Relaxed structures from a DFT study of interstitial Zn at the As core of the 90° Shockley partial in GaAs (F-43m)

They can include metastable forms and reference structures, such as a clean host or a free molecule. Learned potentials proposed many of the starting structures, and made any amorphous part.

The defect in the dipole's cell (As288Ga288Zn, charge +1, net moment 1 μB), relaxed in r2SCAN:
577
Lattice="19.6274 -19.6999 0.0151 21.968 19.6999 -0.0305 0 0 16.0337" pbc="T T T"
Ga 22.727 -15.987 0.009
As 22.626 -13.532 0.007
Ga 18 -12.712 0.008
As 10.972 -10.281 0.014
As 17.965 -10.255 0.008
As 24.881 -10.225 0.003
Ga 20.285 -9.435 0.007
As 20.315 -6.979 0.011
As 27.206 -6.972 0.005
Ga 15.695 -6.153 0.003
Ga 22.631 -6.153 0.009
Ga 29.512 -6.181 0.019
Ga 8.598 -6.128 0.013
As 36.271 -3.816 -0.005
As 8.509 -3.667 0.015
As 15.817 -3.694 0.001
As 22.737 -3.696 0.014
As 29.576 -3.721 0.027
Ga 3.824 -2.868 0.009
Ga 18.176 -2.878 0.008
Ga 25.049 -2.863 0.013
As 18.501 -0.431 0.008
As 25.297 -0.407 0.023
As 38.342 -0.445 -0.012
Ga 1.137 0.422 0.015
Ga 20.819 0.422 -0.002
Ga 27.598 0.461 0.019
As 35.449 2.805 0.007
As 21.123 2.868 0.004
As 28.095 2.868 0.009
As 14.347 3.002 -0.003
Ga 23.452 3.708 0.007
Ga 16.633 3.75 0.002
As 30.578 6.069 0.017
As 16.705 6.184 0.006
As 23.57 6.163 0.002
Ga 32.917 6.924 -0.007
Ga 19 6.989 -0.001
Ga 25.896 6.981 0.007
As 12.133 9.427 -0.015
As 19.025 9.434 -0.001
As 25.942 9.44 -0.003
Ga 14.433 10.211 0.018
Ga 21.321 10.262 -0.009
Ga 28.27 10.254 0.004
As 21.29 12.716 -0.016
As 28.25 12.719 -0.011
Ga 16.709 13.447 -0.011
Ga 23.591 13.542 -0.017
As 23.489 15.998 -0.028
Ga 18.889 16.786 -0.015
As 3.478 -0.414 0.068
Ga 7.907 0.416 0.061
Ga 30.519 3.573 0.079
As 14.416 12.651 0.052
Ga 31.898 -3.023 0.178
Ga 13.882 0.62 0.263
As 32.473 -0.638 0.715
Ga 11.625 0.619 1.319
As 34.761 -0.641 1.757
Ga 12.175 -6.065 1.944
As 12.233 -3.579 1.858
As 10.961 2.939 1.901
Ga 8.702 7.023 1.95
As 16.994 -16.819 2.007
Ga 19.296 -15.979 2.012
As 19.173 -13.53 2.01
As 26.045 -13.497 1.991
Ga 14.467 -12.752 2.013
Ga 21.478 -12.708 2.009
As 14.462 -10.271 2.008
As 21.44 -10.255 2.009
As 28.306 -10.247 1.993
Ga 30.616 -9.497 2.002
Ga 9.812 -9.407 2.022
Ga 16.797 -9.44 2.015
Ga 23.741 -9.425 2.01
As 30.608 -7.07 2.008
As 16.833 -6.972 2.022
As 23.768 -6.974 2.01
As 9.828 -6.912 2.011
Ga 19.169 -6.159 2.018
Ga 26.073 -6.164 2.007
As 5.034 -3.673 2.021
As 19.286 -3.699 2.027
As 26.158 -3.708 2.007
Ga 35.131 -3.06 2.003
Ga 21.619 -2.863 2.019
Ga 28.461 -2.915 2.02
Ga 14.671 -2.822 1.985
As 28.734 -0.456 1.956
As 21.878 -0.41 2.03
Ga 17.474 0.416 2.035
Ga 24.198 0.441 2.016
Ga 39.358 0.438 2.001
As 4.241 2.876 1.998
As 17.702 2.868 2.008
As 24.593 2.88 2.015
Ga 34.151 3.569 2.001
Ga 20.007 3.698 2.011
Ga 26.962 3.7 2.033
Ga 6.491 3.764 1.961
Ga 13.204 3.828 1.975
As 34.094 6.065 1.989
As 13.264 6.245 2.003
As 20.12 6.152 2.005
As 27.063 6.158 2.015
Ga 29.421 6.931 2.031
Ga 15.571 6.985 2.009
Ga 22.427 6.988 2.006
As 15.583 9.419 2.017
As 22.471 9.445 1.999
As 29.458 9.42 2.006
Ga 17.876 10.231 2.006
Ga 24.784 10.273 2
As 17.85 12.676 2.004
As 24.766 12.732 1.991
Ga 20.134 13.514 1.994
Ga 27.084 13.564 1.995
As 20.038 15.967 1.985
Ga 22.314 16.811 1.981
As 22.028 19.272 1.995
Ga 32.9 -6.308 2.1
Ga 7.352 -2.802 2.059
As 15.178 -0.406 2.068
Ga 4.659 0.431 2.061
As 31.692 2.771 2.115
As 32.87 -3.877 2.209
As 7.042 -0.345 2.2
Ga 30.999 0.407 2.396
As 11.744 -0.367 3.652
Ga 11.177 -2.764 3.916
As 38.123 -0.433 3.907
Ga 27.636 0.4 3.941
Ga 35.746 0.415 3.859
Ga 9.854 3.814 3.932
As 9.843 6.243 3.948
As 20.448 -16.821 4.016
Ga 22.735 -15.984 4.018
As 15.678 -13.544 4.011
As 22.62 -13.537 4.015
Ga 18.001 -12.717 4.013
Ga 24.909 -12.712 4.01
As 10.978 -10.269 4.021
As 17.971 -10.259 4.014
As 24.865 -10.267 4.012
Ga 27.16 -9.468 4.003
Ga 13.301 -9.397 4.004
Ga 20.29 -9.439 4.014
As 20.325 -6.982 4.015
As 27.158 -7.036 4.011
As 13.32 -6.907 3.984
Ga 29.467 -6.326 4.012
Ga 22.639 -6.151 4.014
Ga 15.676 -6.118 4.024
Ga 8.674 -6.018 4.022
As 29.455 -3.911 4.002
As 36.265 -3.781 4.022
As 22.752 -3.696 4.014
As 15.765 -3.65 4.037
As 8.7 -3.507 4.027
Ga 3.805 -2.882 4.017
Ga 18.144 -2.856 4.029
Ga 25.066 -2.868 4.011
As 3.482 -0.424 4.023
As 25.324 -0.415 3.999
Ga 1.169 0.429 4.007
As 28.128 2.831 4.033
As 14.276 2.879 3.964
As 21.127 2.873 4.018
As 35.426 2.852 3.979
As 7.572 3 3.99
Ga 16.573 3.686 4.005
Ga 23.456 3.716 4.016
Ga 37.763 3.701 3.971
As 16.677 6.136 4.01
As 23.579 6.174 4.01
Ga 32.932 6.938 4.002
Ga 12.134 7.026 4.006
Ga 18.977 6.958 4.008
Ga 25.907 7.002 4.013
As 19.015 9.408 4.005
As 12.128 9.452 4.011
As 25.963 9.467 4.003
Ga 14.442 10.19 4.03
Ga 21.311 10.247 4.004
Ga 28.297 10.297 4.001
As 21.286 12.702 3.997
As 28.308 12.78 3.992
Ga 16.703 13.47 4.011
Ga 23.585 13.53 3.994
As 23.479 15.984 3.986
Ga 18.877 16.812 3.972
As 18.47 -0.409 4.092
Ga 14.043 0.41 4.056
Ga 20.809 0.426 4.059
Ga 30.551 3.61 4.114
As 30.586 6.095 4.061
As 14.434 12.617 4.061
Ga 31.673 -3.047 4.206
Ga 8.065 0.615 4.274
As 31.146 -0.641 4.712
Ga 10.318 0.612 5.346
As 28.866 -0.61 5.793
As 34.816 -0.485 5.877
Ga 39.278 0.42 5.926
As 10.936 2.934 5.915
As 16.969 -16.827 6.009
Ga 19.279 -15.992 6.017
As 19.163 -13.538 6.02
As 26.044 -13.495 6.028
Ga 14.509 -12.704 6.014
Ga 21.47 -12.717 6.021
As 21.432 -10.263 6.021
As 14.485 -10.238 6.004
As 28.309 -10.249 6.007
Ga 30.611 -9.473 6.033
Ga 9.814 -9.401 6.025
Ga 16.816 -9.425 6.016
Ga 23.734 -9.436 6.015
As 16.853 -6.966 6.013
As 23.757 -6.987 6.02
As 30.605 -7.044 6.04
As 9.828 -6.91 6.026
Ga 19.187 -6.153 6.019
Ga 26.062 -6.192 6.018
Ga 12.172 -6.064 6.008
As 5.015 -3.703 6.013
As 19.309 -3.697 6.018
As 26.129 -3.745 6.021
As 12.223 -3.574 6.006
Ga 28.431 -3.015 5.993
Ga 35.094 -2.951 5.995
Ga 21.646 -2.862 6.022
Ga 7.322 -2.827 6.014
As 21.963 -0.414 6.032
Ga 24.288 0.44 6.021
As 4.237 2.886 6.012
As 17.677 2.865 6.019
As 24.6 2.886 6.017
Ga 13.225 3.729 5.976
Ga 19.994 3.693 6.016
Ga 26.957 3.702 6.007
Ga 34.235 3.687 6.017
Ga 6.5 3.768 6.021
As 20.112 6.149 6.015
As 34.155 6.149 6
As 13.25 6.175 5.998
As 27.064 6.163 6.014
Ga 8.707 7.015 5.97
Ga 15.554 6.954 6.014
Ga 22.422 6.983 6.011
Ga 29.407 6.979 6.032
As 15.58 9.39 6.026
As 22.468 9.438 6.008
As 29.451 9.452 6.013
Ga 17.873 10.214 6.007
Ga 24.781 10.262 6.006
As 17.855 12.658 6
As 24.759 12.719 5.998
Ga 20.13 13.525 5.995
Ga 27.075 13.541 5.993
As 20.03 15.983 5.98
Ga 22.309 16.825 5.985
As 22.004 19.285 5.962
Ga 32.907 -6.298 6.069
As 32.881 -3.866 6.125
Ga 14.629 -2.792 6.063
As 6.785 -0.409 6.101
Ga 4.501 0.432 6.051
Ga 17.292 0.424 6.085
As 31.907 2.821 6.112
As 14.903 -0.338 6.205
Ga 32.58 0.437 6.356
As 10.2 -0.395 7.663
Ga 35.951 0.381 7.845
Ga 10.825 -2.79 7.92
Ga 9.868 3.785 7.935
As 20.438 -16.823 8.024
Ga 22.727 -15.987 8.028
As 15.681 -13.535 8.021
As 22.625 -13.532 8.026
Ga 18.003 -12.709 8.027
Ga 24.905 -12.669 8.02
As 10.98 -10.257 8.032
As 17.971 -10.25 8.026
As 24.88 -10.226 8.021
Ga 13.313 -9.422 8.013
Ga 20.291 -9.431 8.026
Ga 27.183 -9.424 8.011
As 20.326 -6.973 8.028
As 27.204 -6.977 8.024
As 13.353 -6.949 7.992
Ga 29.51 -6.189 8.041
Ga 8.601 -6.127 8.033
Ga 15.701 -6.146 8.02
Ga 22.645 -6.147 8.028
As 36.254 -3.803 7.976
As 8.512 -3.666 8.036
As 15.822 -3.688 8.018
As 22.765 -3.687 8.029
As 29.566 -3.731 8.034
Ga 3.826 -2.868 8.027
Ga 18.181 -2.873 8.026
Ga 25.087 -2.858 8.026
As 18.504 -0.426 8.023
As 25.494 -0.414 7.961
As 38.251 -0.441 7.956
Ga 1.135 0.422 8.028
Ga 20.825 0.424 8.009
Ga 27.893 0.423 7.953
As 35.45 2.817 7.995
As 7.625 2.891 8.004
As 21.123 2.871 8.019
As 28.171 2.865 7.983
As 14.341 3.004 8.016
Ga 23.453 3.713 8.015
Ga 37.761 3.708 7.994
Ga 16.629 3.753 8.022
As 30.593 6.117 8.022
As 9.836 6.217 7.97
As 16.701 6.186 8.025
As 23.571 6.166 8.017
Ga 12.133 6.995 8.001
Ga 18.996 6.991 8.018
Ga 25.9 6.981 8.016
Ga 32.936 6.955 8.003
As 12.128 9.427 8.013
As 19.024 9.435 8.018
As 25.944 9.44 8.014
Ga 14.437 10.187 8.027
Ga 21.32 10.265 8.01
Ga 28.27 10.258 8.021
As 14.424 12.616 8.047
As 21.29 12.719 8.002
As 28.251 12.722 8.008
Ga 16.701 13.455 7.992
Ga 23.591 13.544 8.002
As 23.491 15.999 7.99
Ga 18.871 16.795 7.981
As 3.479 -0.414 8.084
Ga 7.909 0.419 8.087
Ga 30.571 3.64 8.051
Ga 31.889 -3.035 8.181
Ga 13.877 0.622 8.28
As 32.46 -0.638 8.591
Ga 11.619 0.619 9.353
As 34.751 -0.637 9.706
As 12.235 -3.58 9.878
As 10.959 2.94 9.923
As 16.987 -16.822 10.018
Ga 19.29 -15.982 10.029
As 19.172 -13.531 10.028
As 26.045 -13.494 10.01
Ga 14.47 -12.751 10.026
Ga 21.477 -12.706 10.028
As 14.465 -10.269 10.024
As 21.443 -10.253 10.028
As 28.304 -10.242 10.014
Ga 30.608 -9.481 10.029
Ga 9.816 -9.406 10.043
Ga 16.8 -9.438 10.031
Ga 23.746 -9.42 10.03
As 30.602 -7.051 10.042
As 16.838 -6.97 10.038
As 23.778 -6.968 10.031
As 9.829 -6.912 10.033
Ga 19.175 -6.155 10.033
Ga 26.084 -6.152 10.028
Ga 12.176 -6.066 9.964
As 5.034 -3.673 10.04
As 19.299 -3.695 10.04
As 26.184 -3.696 10.031
Ga 35.123 -3.057 9.989
Ga 21.637 -2.86 10.028
Ga 28.494 -2.898 10.043
Ga 14.671 -2.823 10.002
As 21.936 -0.41 10.007
As 28.804 -0.441 10.035
Ga 17.472 0.419 10.047
Ga 24.286 0.431 9.956
Ga 39.312 0.429 9.971
As 4.24 2.877 10.017
As 17.701 2.871 10.025
As 24.612 2.876 10.007
Ga 34.15 3.57 9.99
Ga 20.007 3.701 10.024
Ga 26.982 3.678 10.005
Ga 6.49 3.768 9.982
Ga 13.203 3.828 9.997
As 27.073 6.144 10.014
As 34.1 6.067 9.997
As 13.263 6.246 10.024
As 20.12 6.154 10.021
Ga 29.422 6.94 10.037
Ga 8.7 7.027 9.97
Ga 15.57 6.987 10.03
Ga 22.427 6.989 10.021
As 15.581 9.42 10.039
As 22.47 9.446 10.016
As 29.459 9.426 10.025
Ga 17.872 10.238 10.021
Ga 24.784 10.272 10.016
As 17.842 12.684 10.012
As 24.766 12.732 10.009
Ga 20.126 13.521 10.005
Ga 27.083 13.564 10.015
As 20.025 15.973 9.987
Ga 22.302 16.815 9.99
As 21.996 19.273 9.99
Ga 32.913 -6.348 10.085
Ga 7.352 -2.801 10.08
As 15.176 -0.406 10.083
Ga 4.657 0.432 10.079
As 31.697 2.799 10.08
As 32.895 -3.942 10.168
As 7.04 -0.344 10.222
Ga 31.092 0.416 10.296
As 11.753 -0.371 11.677
Ga 35.745 0.385 11.826
Ga 11.178 -2.766 11.935
As 38.137 -0.435 11.917
As 20.446 -16.82 12.031
Ga 22.735 -15.981 12.036
As 15.669 -13.559 12.026
As 22.625 -13.531 12.032
Ga 17.995 -12.724 12.031
Ga 24.915 -12.698 12.028
As 10.978 -10.285 12.041
As 17.968 -10.266 12.031
As 24.879 -10.249 12.031
Ga 13.299 -9.406 12.021
Ga 20.288 -9.441 12.032
Ga 27.175 -9.433 12.022
As 20.325 -6.985 12.032
As 27.189 -6.991 12.035
As 13.32 -6.915 12.002
Ga 22.639 -6.151 12.032
Ga 29.493 -6.219 12.045
Ga 15.675 -6.121 12.039
Ga 8.674 -6.019 12.042
As 36.26 -3.773 12.024
As 22.756 -3.697 12.031
As 8.699 -3.508 12.047
Ga 3.797 -2.88 12.032
Ga 18.148 -2.857 12.039
Ga 25.073 -2.87 12.032
As 3.464 -0.423 12.032
As 25.292 -0.415 11.993
Ga 1.147 0.428 12.008
Ga 20.834 0.422 12.04
Ga 27.589 0.415 11.986
As 28.104 2.842 12.043
As 35.407 2.82 11.974
As 14.278 2.878 11.982
As 21.135 2.87 12.024
As 7.572 3.002 12.008
Ga 16.574 3.689 12.025
Ga 23.467 3.705 12.017
Ga 37.75 3.684 11.986
Ga 9.852 3.818 11.953
As 16.677 6.14 12.031
As 9.844 6.247 11.966
As 23.584 6.165 12.019
Ga 32.934 6.917 12.015
Ga 12.134 7.032 12.025
Ga 18.977 6.961 12.024
Ga 25.912 6.99 12.017
As 19.012 9.412 12.02
As 12.129 9.459 12.029
As 25.964 9.458 12.015
Ga 21.309 10.25 12.02
Ga 28.296 10.292 12.022
As 21.279 12.705 12.011
As 28.308 12.777 12.012
Ga 16.699 13.478 12.021
Ga 23.579 13.531 12.009
As 23.469 15.986 11.998
Ga 18.876 16.813 11.983
As 29.529 -3.778 12.053
As 15.767 -3.652 12.051
Ga 31.8 -2.987 12.139
As 18.486 -0.411 12.09
Ga 14.049 0.409 12.076
Ga 30.519 3.615 12.061
As 30.58 6.095 12.075
Ga 14.443 10.2 12.053
As 14.43 12.627 12.08
As 32.313 -0.611 12.15
Ga 8.067 0.616 12.295
Ga 10.316 0.611 13.359
Zn 30.587 0.35 13.502
Ga 39.285 0.416 13.943
As 10.938 2.933 13.931
As 16.963 -16.832 14.026
Ga 19.275 -15.995 14.033
As 19.162 -13.541 14.037
As 26.047 -13.489 14.044
Ga 14.485 -12.745 14.031
Ga 21.47 -12.716 14.037
As 14.468 -10.268 14.021
As 21.434 -10.262 14.038
As 28.314 -10.237 14.023
Ga 30.614 -9.453 14.045
Ga 9.813 -9.412 14.043
Ga 16.803 -9.443 14.032
Ga 23.736 -9.43 14.032
As 16.843 -6.98 14.029
As 23.759 -6.98 14.038
As 9.827 -6.918 14.043
Ga 19.177 -6.162 14.033
Ga 26.062 -6.171 14.039
Ga 12.171 -6.069 14.025
As 5.01 -3.703 14.027
As 19.299 -3.705 14.031
As 12.224 -3.578 14.023
Ga 35.138 -2.98 14.04
Ga 21.634 -2.869 14.033
Ga 28.442 -2.938 14.048
Ga 7.316 -2.823 14.03
As 28.516 -0.499 14.046
As 35.104 -0.495 14
As 21.934 -0.42 14.038
Ga 24.247 0.44 14.028
As 4.237 2.887 14.027
As 17.684 2.862 14.033
As 24.591 2.883 14.033
Ga 34.221 3.595 14.023
Ga 13.227 3.727 13.993
Ga 20.001 3.687 14.027
Ga 26.943 3.71 14.036
Ga 6.499 3.771 14.037
As 20.116 6.145 14.028
As 34.12 6.079 14.023
As 13.253 6.174 14.012
As 27.056 6.166 14.032
Ga 8.709 7.024 13.985
Ga 15.553 6.962 14.036
Ga 22.427 6.976 14.024
As 22.467 9.433 14.021
As 29.451 9.438 14.033
Ga 17.872 10.219 14.024
Ga 24.781 10.257 14.019
As 17.849 12.664 14.016
As 24.756 12.716 14.011
Ga 20.126 13.525 14.013
Ga 27.072 13.54 14.009
As 20.024 15.983 13.997
Ga 22.305 16.823 14.001
As 22.008 19.285 13.98
As 30.617 -7.018 14.054
Ga 32.917 -6.263 14.095
As 32.896 -3.825 14.14
As 26.143 -3.725 14.05
Ga 14.632 -2.793 14.078
As 6.773 -0.407 14.112
Ga 4.49 0.429 14.062
Ga 17.307 0.42 14.093
As 31.797 2.701 14.133
Ga 29.403 6.96 14.061
As 15.577 9.402 14.051
As 14.915 -0.341 14.22
Ga 32.907 0.349 14.483
As 10.196 -0.394 15.671
Ga 10.821 -2.788 15.933
Ga 9.868 3.785 15.948
As 20.438 -16.824 16.04
As 15.677 -13.539 16.042
Ga 24.907 -12.667 16.036
Ga 13.305 -9.437 16.029
Ga 27.185 -9.42 16.027
As 13.347 -6.96 16.008
Ga 36.075 0.397 16.012
As 7.627 2.89 16.017
Ga 37.765 3.708 16.013
As 9.838 6.218 15.983
Ga 12.136 6.995 16.012
